Relaxed point defects in BaBi2O6 (P-31m)

Each is one defect in a periodic cell, named by the atoms that it adds and removes. Nearby atoms may have rearranged, and its site needn't be the most stable one. Unless it was free, the lattice is the bulk crystal's, which may come from another functional.

One interstitial Br atom (Ba6Bi12BrO36, charge -1), loosely relaxed in r2SCAN:
55
Lattice="8.4089 4.8549 0 0 9.7098 0 0 0 11.5613" pbc="T T T"
Br 2.461 1.866 0.041
Ba 2.813 5.041 0.031
Ba 5.64 9.683 0.022
Ba 8.303 14.484 0.006
O 5.006 4.787 1.687
O 7.407 6.77 1.704
O 4.473 7.827 1.672
O 1.707 6.688 1.845
O 7.373 12.709 1.84
O 7.715 9.733 1.851
O 1.941 9.657 1.985
O 4.699 11.364 2.006
O 1.919 3.457 2.267
Bi 5.62 6.469 2.831
Bi 2.805 1.637 3.014
Bi 2.806 8.08 3.03
Bi 5.628 12.934 3.032
Bi 0.004 3.264 3.056
Bi 8.406 11.327 3.074
O 6.291 4.916 4.096
O 3.924 6.651 4.084
O 6.605 7.842 4.091
O 1.022 1.779 4.182
O 3.504 9.707 4.194
O 3.925 2.97 4.26
O 1.157 7.734 4.316
O 6.75 11.709 4.327
O 0.436 4.861 4.379
Ba 2.809 4.926 5.762
Ba 5.673 9.672 5.791
Ba 8.349 14.52 5.824
O 7.24 6.884 7.235
O 5.098 4.842 7.285
O 4.471 7.741 7.298
O 2.203 9.669 7.322
O 1.766 3.065 7.389
O 4.581 11.512 7.403
O 1.705 6.645 7.513
O 7.724 9.767 7.512
O 7.424 12.696 7.519
Bi 5.619 6.471 8.535
Bi 8.401 8.066 8.549
Bi 2.826 8.078 8.571
Bi 2.795 11.312 8.551
Bi 5.626 12.949 8.571
Bi 0.01 6.454 8.768
O 0.809 1.47 9.355
O 3.807 3.201 9.583
O 3.651 9.679 9.641
O 6.285 4.879 9.762
O 3.909 6.692 9.767
O 6.664 7.856 9.762
O 0.653 4.759 9.893
O 1.164 7.814 9.92
O 6.663 11.613 9.92

One interstitial Br atom (Ba6Bi12BrO36, charge +3), loosely relaxed in r2SCAN:
55
Lattice="8.4089 4.8549 0 0 9.7098 0 0 0 11.5613" pbc="T T T"
Ba 2.898 4.849 0.03
Ba 7.728 5.211 0.041
Ba 5.803 9.688 0.118
O 2.471 9.667 1.54
O 1.786 6.954 1.603
O 1.781 3.062 1.701
O 5.112 5.001 1.724
O 7.888 9.806 1.693
O 4.604 11.661 1.703
O 7.407 12.825 1.666
O 7.317 6.985 1.764
O 4.636 7.932 1.86
Bi 2.892 1.773 2.907
Bi 5.699 3.339 2.903
Bi 0.054 6.592 2.852
Bi 0.084 3.362 2.972
Bi 2.932 8.091 3.05
Bi 5.708 6.564 3.069
O 1.154 1.905 4.095
O 3.979 3.087 4.114
O 6.389 4.91 4.147
O 0.801 5.012 4.061
O 1.131 7.964 4.065
O 3.451 9.827 4.081
O 6.768 11.662 4.081
O 3.935 6.706 4.238
O 6.802 7.946 4.238
Ba 2.764 4.741 5.827
Ba 0.026 9.698 5.824
Ba 5.653 9.866 5.763
O 4.92 4.724 7.428
O 1.551 6.661 7.376
O 4.55 7.822 7.351
O 7.34 6.611 7.514
O 7.272 12.652 7.529
O 1.665 2.954 7.581
O 7.625 9.632 7.551
O 2.133 9.692 7.6
O 4.459 11.344 7.688
Bi 2.782 7.93 8.436
Bi 5.558 6.383 8.577
Bi 8.317 8.041 8.739
Bi 8.308 11.247 8.707
Bi 5.526 12.849 8.718
Bi 2.675 1.618 8.82
O 3.786 6.645 9.717
O 1.18 7.787 9.846
O 0.598 4.818 9.93
O 5.934 4.801 9.92
O 6.592 7.691 9.921
O 0.945 1.772 9.973
O 3.818 2.894 9.995
O 6.667 11.579 9.976
O 3.196 9.551 10.224
Br 2.167 8.664 11.508

One interstitial Br atom (Ba6Bi12BrO36, charge +5), loosely relaxed in r2SCAN:
55
Lattice="8.4089 4.8549 0 0 9.7098 0 0 0 11.5613" pbc="T T T"
Ba 2.81 5.416 0.012
Ba 5.865 9.625 0.015
Ba 8.118 4.687 0.064
O 1.901 2.852 0.988
O 4.996 4.851 1.49
O 4.292 11.494 1.501
O 7.178 12.46 1.522
O 7.309 6.772 1.727
O 1.557 6.882 1.679
O 4.424 7.868 1.682
O 7.959 9.659 1.658
O 1.981 9.776 1.819
Bi 5.537 3.237 2.708
Bi 5.497 6.438 2.836
Bi 8.326 11.342 2.929
Bi 2.72 8.059 2.952
Bi 8.169 8.143 3.045
Bi 2.825 11.2 3.062
O 3.783 3.092 3.895
O 6.212 4.795 3.942
O 6.467 11.502 3.934
O 1.069 2.005 4.015
O 3.734 6.545 3.982
O 0.967 7.859 4.137
O 0.458 4.876 4.222
O 6.495 7.773 4.174
O 3.462 9.625 4.205
Ba 8.26 4.907 5.683
Ba 2.806 4.845 5.767
Ba 5.747 9.747 5.826
O 2.144 9.636 7.338
O 5.135 4.906 7.359
O 4.659 7.878 7.442
O 7.538 12.683 7.396
O 4.555 11.752 7.504
O 1.876 6.568 7.554
O 7.8 9.69 7.599
O 1.819 3.111 7.747
O 7.584 6.629 7.678
Bi 2.824 11.201 8.458
Bi 5.852 13.027 8.514
Bi 2.889 8.067 8.599
Bi 0.12 6.478 8.707
Bi 5.698 6.503 8.66
Bi 0.021 3.296 8.847
O 3.632 9.788 9.721
O 6.713 11.644 9.821
O 6.068 4.823 9.916
O 4.034 6.88 9.88
O 1.195 7.883 9.877
O 0.633 4.877 10.05
O 6.812 7.681 10.051
O 1.36 1.725 10.178
O 3.652 2.837 10.481
Br 2.727 1.864 11.496

One interstitial Br atom (Ba6Bi12BrO36, charge +2, atomic moments summing to 0.9 μB), loosely relaxed in r2SCAN:
55
Lattice="8.4089 4.8549 0 0 9.7098 0 0 0 11.5613" pbc="T T T"
Br 1.426 2.411 0.021
Ba 5.633 9.697 0.021
Ba 8.174 14.197 0.074
O 4.497 7.733 1.632
O 5.043 4.745 1.688
O 1.641 6.709 1.651
O 7.245 12.5 1.723
O 1.787 3.103 1.836
O 7.383 6.615 1.788
O 7.704 9.608 1.798
O 2.065 9.737 1.762
O 4.506 11.467 1.809
Bi 5.589 6.391 2.904
Bi 2.783 8.014 2.858
Bi 8.33 8.039 3.042
Bi 8.397 11.243 2.956
Bi 2.832 11.251 3.047
Bi 5.598 12.866 2.984
O 3.818 6.597 4.017
O 1.07 1.806 4.147
O 6.231 4.799 4.142
O 1.082 7.795 4.09
O 3.471 9.578 4.125
O 3.868 2.941 4.205
O 0.659 4.788 4.183
O 6.591 7.774 4.168
O 6.711 11.547 4.201
Ba 2.868 4.923 5.824
Ba 5.633 9.697 5.804
Ba 8.394 14.468 5.781
O 7.394 6.744 7.396
O 4.553 7.845 7.397
O 2.197 9.75 7.417
O 4.67 11.617 7.435
O 1.786 3.021 7.458
O 5.034 4.884 7.458
O 1.773 6.743 7.512
O 7.794 9.813 7.481
O 7.444 12.792 7.582
Bi 0.023 3.284 8.557
Bi 5.664 6.527 8.617
Bi 2.869 8.151 8.644
Bi 2.932 11.351 8.562
Bi 5.674 3.291 8.697
Bi 0.071 6.524 8.745
O 1.065 1.72 9.766
O 3.88 3.066 9.813
O 0.787 4.8 9.842
O 6.757 7.925 9.795
O 3.56 9.784 9.807
O 6.221 4.938 9.91
O 4.016 6.89 9.877
O 1.214 7.83 9.948
O 6.766 11.659 9.968
Ba 3.086 5.193 11.523

One interstitial Br atom (Ba6Bi12BrO36, charge +4, atomic moments summing to 0.9 μB), loosely relaxed in r2SCAN:
55
Lattice="8.4089 4.8549 0 0 9.7098 0 0 0 11.5613" pbc="T T T"
Ba 2.843 4.721 0.035
Br 2.757 8.513 0.003
Ba 6 9.848 0.123
O 2.229 9.563 1.266
O 7.419 12.655 1.606
O 1.776 2.932 1.695
O 5.091 4.928 1.689
O 1.936 6.788 1.737
O 7.386 6.851 1.729
O 8.049 9.732 1.66
O 4.575 11.603 1.685
O 4.608 7.981 1.876
Bi 0.102 6.515 2.881
Bi 5.737 12.986 2.864
Bi 2.929 1.777 2.965
Bi 0.091 3.285 2.97
Bi 5.737 6.495 2.98
Bi 2.932 7.97 3.165
O 3.463 9.772 4.023
O 6.766 11.568 4.037
O 1.199 1.893 4.148
O 4.043 3.053 4.128
O 0.782 4.93 4.103
O 6.45 4.854 4.064
O 1.092 7.967 4.099
O 6.782 7.889 4.179
O 4.035 6.654 4.278
Ba 2.799 4.701 5.819
Ba 5.644 9.836 5.772
Ba 8.343 4.935 5.859
O 1.515 6.631 7.326
O 1.564 3.054 7.544
O 4.828 4.892 7.528
O 4.5 7.905 7.474
O 4.391 11.571 7.518
O 7.201 12.705 7.474
O 7.258 6.657 7.624
O 7.505 9.677 7.607
O 2.147 9.76 7.561
Bi 2.654 7.944 8.398
Bi 2.657 1.734 8.692
Bi 5.49 3.256 8.693
Bi 5.488 6.491 8.74
Bi 8.252 11.313 8.672
Bi 8.259 8.106 8.784
O 0.989 7.984 9.704
O 0.991 1.832 9.944
O 3.634 6.788 9.852
O 6.628 11.704 9.946
O 3.815 2.871 9.968
O 0.526 4.901 9.951
O 5.867 4.866 10.014
O 6.57 7.768 10.036
O 3.366 9.571 10.355
Ba 7.939 5.012 11.515

One interstitial Br atom (Ba12Bi24BrO72, charge +1), relaxed in r2SCAN:
109
Lattice="11.2119 0 -5.7806 -5.606 9.7098 -5.7806 5.606 9.7098 5.7806" pbc="T T T"
O 7.407 12.828 -9.7
Bi 5.593 6.425 -8.603
Bi 2.769 8.057 -8.603
Bi 8.388 8.053 -8.629
Bi 2.78 11.29 -8.63
Bi 8.438 11.268 -8.533
Bi 5.539 12.943 -8.534
O 9.498 3.043 -7.545
O 9.502 6.656 -7.491
O -2.118 9.747 -7.542
O 1.013 11.557 -7.491
O 6.291 4.804 -7.447
O 3.866 6.696 -7.402
O 6.673 7.801 -7.409
O 1.014 7.854 -7.449
O 9.066 9.638 -7.373
O 3.417 9.68 -7.408
O 6.683 11.578 -7.4
O 3.812 12.675 -7.376
O 9.483 12.701 -7.399
O 6.254 14.564 -7.398
O 9.526 16.499 -7.416
Ba 8.436 4.837 -5.78
Ba -0.029 9.724 -5.78
Ba 5.604 9.706 -5.766
Ba 8.432 14.605 -5.737
Ba 11.041 19.122 -5.722
O 4.987 4.88 -4.152
O 4.541 7.863 -4.159
O 7.389 3.001 -4.071
O 7.392 6.707 -4.112
O 1.735 6.756 -4.149
O 10.176 7.836 -4.088
O -1.095 7.9 -4.07
O 7.753 9.708 -4.098
O 2.116 9.754 -4.114
O 10.151 11.531 -4.081
O 4.533 11.566 -4.097
O 1.698 12.73 -4.088
O 7.345 12.721 -4.089
O 10.552 14.54 -4.055
O 4.913 14.556 -4.082
O 7.318 16.404 -4.052
O 10.184 1.785 -3.968
O 10.523 4.811 -4.014
O -3.545 9.712 -3.968
O -1.093 11.513 -4.011
O 10.079 17.457 -4.034
Bi 5.638 6.503 -2.957
Bi 2.814 8.134 -2.957
Bi 5.622 3.269 -2.931
Bi 0.02 6.503 -2.931
Bi 11.211 6.457 -2.86
Bi 8.44 8.105 -2.901
Bi 14.012 8.088 -2.889
Bi 8.403 11.327 -2.892
Bi 2.799 11.361 -2.901
Bi -0.014 12.937 -2.861
Bi 5.608 12.941 -2.892
Bi 11.213 12.908 -2.88
Bi -0.002 16.177 -2.89
Bi 5.572 16.165 -2.88
O 0.998 1.73 -1.854
O 3.828 3.062 -1.807
O 0.734 4.846 -1.806
O 6.223 4.884 -1.7
O 9.485 6.721 -1.672
O 3.933 6.811 -1.747
O 1.117 7.833 -1.701
O 12.302 7.838 -1.673
O 6.694 7.865 -1.728
O 3.461 9.73 -1.725
O 9.099 9.714 -1.699
O 14.696 9.724 -1.718
O 6.665 11.544 -1.696
O 12.311 11.538 -1.692
O 1.078 11.575 -1.672
O 3.862 12.739 -1.701
O 9.475 12.705 -1.689
O 0.634 14.572 -1.672
O 6.262 14.559 -1.687
O 3.836 16.431 -1.692
O 1.071 17.589 -1.72
Ba 2.971 5.148 -0.058
Br 1.4 2.425 0.006
Ba 8.376 4.882 0.012
Ba 0.041 9.696 0.012
Ba 5.58 9.664 -0.042
Ba 11.239 9.678 -0.01
Ba 2.761 14.571 -0.01
Ba 8.406 14.56 -0.015
O 4.484 7.766 1.638
O 7.758 9.704 1.621
O 4.528 11.566 1.623
O 10.195 11.594 1.598
O 7.327 12.691 1.625
O 4.947 14.627 1.595
O 4.919 4.833 1.72
O 1.728 6.676 1.722
O 7.314 6.721 1.675
O 10.131 7.838 1.673
O 2.167 9.694 1.674
O 13.395 9.674 1.699
O 1.723 12.692 1.672
O 1.683 16.435 1.701
Bi 8.47 11.325 2.76
Bi 5.573 12.999 2.759
Bi 8.407 8.101 2.863
Bi 2.813 11.331 2.863
